Relaxed structures: Pm-3m CoAl(110) on I4/mmm Pt2Si(112)

6 cells of CoAl(110) on 3 of Pt2Si(112), with [1-1-2] along [1-31]; the film is strained by +2.3% and −1.1% in the plane and −0.2% along its normal. The learned potential PET-MAD placed the film on the substrate, for up to three pairs of terminations. DFT then relaxed up to 6 Å on each side of the interface, with the rest of the substrate held and the rest of the film rigid, and the same atoms of each slab alone.

The interface (36 Al, 36 Co, 36 Pt and 18 Si atoms), relaxed in r2SCAN+rVV10:
126
Lattice="4.0764 5.569 0 -8.1529 5.569 0 0 0 35.84" pbc="T T F"
Si -1.663 2.789 6.839
Si -5.739 8.358 6.839
Si -1.663 8.358 6.839
Pt 0.376 1.43 6.952
Pt -3.699 4.143 6.956
Pt 0.377 4.143 6.956
Pt -3.7 6.999 6.952
Pt 0.376 6.999 6.952
Pt -3.699 9.712 6.956
Si -7.79 5.572 8.844
Si -3.714 5.572 8.844
Si 0.363 5.572 8.844
Pt -1.672 1.387 8.91
Pt -5.749 4.185 8.913
Pt -1.672 4.186 8.913
Pt 2.404 4.186 8.913
Pt -5.748 6.956 8.91
Pt -1.672 6.956 8.91
Pt 0.334 1.393 10.904
Si -1.706 2.785 10.897
Pt -3.743 4.177 10.903
Pt 0.334 4.177 10.903
Pt -3.742 6.962 10.904
Pt 0.334 6.962 10.904
Si -5.783 8.354 10.897
Si -1.706 8.354 10.897
Pt -3.743 9.746 10.903
Pt -1.727 1.387 12.902
Pt -5.797 4.172 12.906
Pt -1.694 4.182 12.903
Pt 2.365 4.183 12.926
Si -7.822 5.561 12.906
Si -3.752 5.574 12.906
Si 0.328 5.569 12.942
Pt -5.777 6.965 12.905
Pt -1.711 6.954 12.925
Pt 0.349 1.422 14.844
Pt -3.779 4.144 14.845
Si -1.715 2.784 14.896
Pt -3.772 6.951 14.934
Pt -3.736 9.754 14.934
Pt 0.325 4.196 14.974
Pt 0.32 6.94 14.974
Si -1.727 8.298 14.953
Si -5.781 8.406 14.953
Pt -1.627 1.391 16.845
Pt -1.809 4.176 16.846
Pt -5.781 4.157 16.912
Si -3.811 5.499 16.928
Si -7.779 5.636 16.929
Pt -5.81 6.978 16.913
Pt 2.393 4.174 17.032
Pt -1.755 6.96 17.031
Si 0.32 5.568 17.112
Co 0.253 1.281 18.944
Co -3.693 4.285 18.944
Al -1.719 2.783 18.979
Al 0.951 3.634 19.04
Al -0.312 7.501 19.04
Co -0.989 5.178 19.082
Al -5.795 5.568 19.106
Co 1.63 5.958 19.083
Al -3.086 6.573 19.167
Co -5.144 7.905 19.157
Co -2.368 8.799 19.157
Al -4.427 10.131 19.167
Al -1.039 0.918 21.022
Co -3.056 2.324 21.019
Co -0.381 3.242 21.019
Al -5.079 3.718 21.035
Al -2.398 4.648 21.022
Al -6.511 7.418 21.035
Co 2.333 4.165 21.092
Co -7.141 5.096 21.074
Al 0.32 5.568 21.054
Co -4.45 6.039 21.074
Co -1.693 6.971 21.092
Al -3.757 8.352 21.084
Co 0.313 1.387 23.022
Al -1.719 2.783 23.028
Al 0.984 3.707 23.041
Co -3.75 4.18 23.022
Co -1.039 5.104 23.032
Al -5.795 5.568 23.05
Co 1.678 6.031 23.032
Al -3.073 6.497 23.046
Al -0.345 7.429 23.041
Co -5.123 7.885 23.041
Co -2.391 8.819 23.04
Al -4.44 10.207 23.046
Al -1.04 0.927 25.025
Co -3.077 2.319 25.018
Co -0.359 3.247 25.018
Al -5.116 3.711 25.025
Co 2.358 4.175 25.018
Al -2.399 4.639 25.025
Co -7.154 5.104 25.018
Al 0.319 5.567 25.025
Co -4.436 6.032 25.018
Co -1.718 6.96 25.018
Al -6.475 7.424 25.025
Al -3.758 8.352 25.025
Co 0.319 1.391 26.967
Al -1.72 2.783 27.011
Al 0.998 3.711 27.011
Co -3.757 4.175 26.967
Co -1.04 5.103 26.967
Al -5.796 5.568 27.011
Co 1.678 6.032 26.967
Al -3.078 6.496 27.011
Al -0.361 7.424 27.011
Co -5.116 7.888 26.967
Co -2.398 8.816 26.967
Al -4.437 10.209 27.011
Co -3.078 2.321 28.895
Co -0.36 3.249 28.895
Co 2.357 4.177 28.895
Co -7.154 5.105 28.895
Co -4.437 6.033 28.895
Co -1.719 6.962 28.895
Al -1.04 0.93 29.046
Al -5.117 3.715 29.046
Al -2.399 4.643 29.046
Al 0.319 5.571 29.046
Al -6.475 7.428 29.046
Al -3.758 8.356 29.046

The strained slab of Pm-3m CoAl(110) alone (36 Al and 36 Co atoms), relaxed in r2SCAN+rVV10:
72
Lattice="4.0764 5.569 0 -8.1529 5.569 0 0 0 23.04" pbc="T T F"
Al -1.719 2.782 6.461
Al 0.999 3.71 6.461
Al -5.795 5.567 6.461
Al -3.078 6.495 6.461
Al -0.36 7.423 6.461
Al -4.437 10.208 6.461
Co 0.319 1.39 6.644
Co -3.757 4.175 6.645
Co -1.04 5.103 6.644
Co 1.678 6.031 6.644
Co -5.116 7.887 6.644
Co -2.398 8.815 6.644
Al -1.04 0.926 8.534
Al -5.116 3.71 8.534
Al -2.398 4.638 8.534
Al 0.319 5.566 8.534
Al -6.475 7.423 8.534
Al -3.757 8.351 8.534
Co -3.078 2.318 8.562
Co -0.36 3.246 8.562
Co 2.357 4.174 8.562
Co -7.154 5.102 8.562
Co -4.437 6.03 8.562
Co -1.719 6.959 8.562
Co 0.319 1.389 10.531
Al -1.719 2.782 10.521
Al 0.998 3.71 10.521
Co -3.758 4.174 10.531
Co -1.04 5.102 10.531
Al -5.796 5.566 10.521
Co 1.678 6.03 10.531
Al -3.078 6.494 10.521
Al -0.36 7.423 10.521
Co -5.116 7.887 10.531
Co -2.399 8.815 10.531
Al -4.437 10.207 10.521
Al -1.041 0.925 12.514
Co -3.078 2.317 12.507
Co -0.36 3.246 12.507
Al -5.117 3.709 12.514
Co 2.357 4.174 12.507
Al -2.399 4.638 12.514
Co -7.154 5.102 12.507
Al 0.318 5.566 12.514
Co -4.436 6.03 12.507
Co -1.719 6.958 12.507
Al -6.476 7.422 12.514
Al -3.758 8.35 12.514
Co 0.319 1.389 14.456
Al -1.72 2.781 14.5
Al 0.997 3.71 14.5
Co -3.758 4.173 14.456
Co -1.04 5.102 14.456
Al -5.797 5.566 14.5
Co 1.677 6.03 14.456
Al -3.079 6.494 14.5
Al -0.361 7.422 14.5
Co -5.117 7.886 14.456
Co -2.399 8.814 14.456
Al -4.438 10.207 14.5
Co -3.079 2.319 16.384
Co -0.361 3.247 16.384
Co 2.356 4.175 16.384
Co -7.155 5.103 16.384
Co -4.438 6.031 16.384
Co -1.72 6.96 16.384
Al -1.041 0.929 16.535
Al -5.117 3.713 16.535
Al -2.4 4.641 16.535
Al 0.318 5.57 16.535
Al -6.476 7.426 16.535
Al -3.759 8.354 16.535
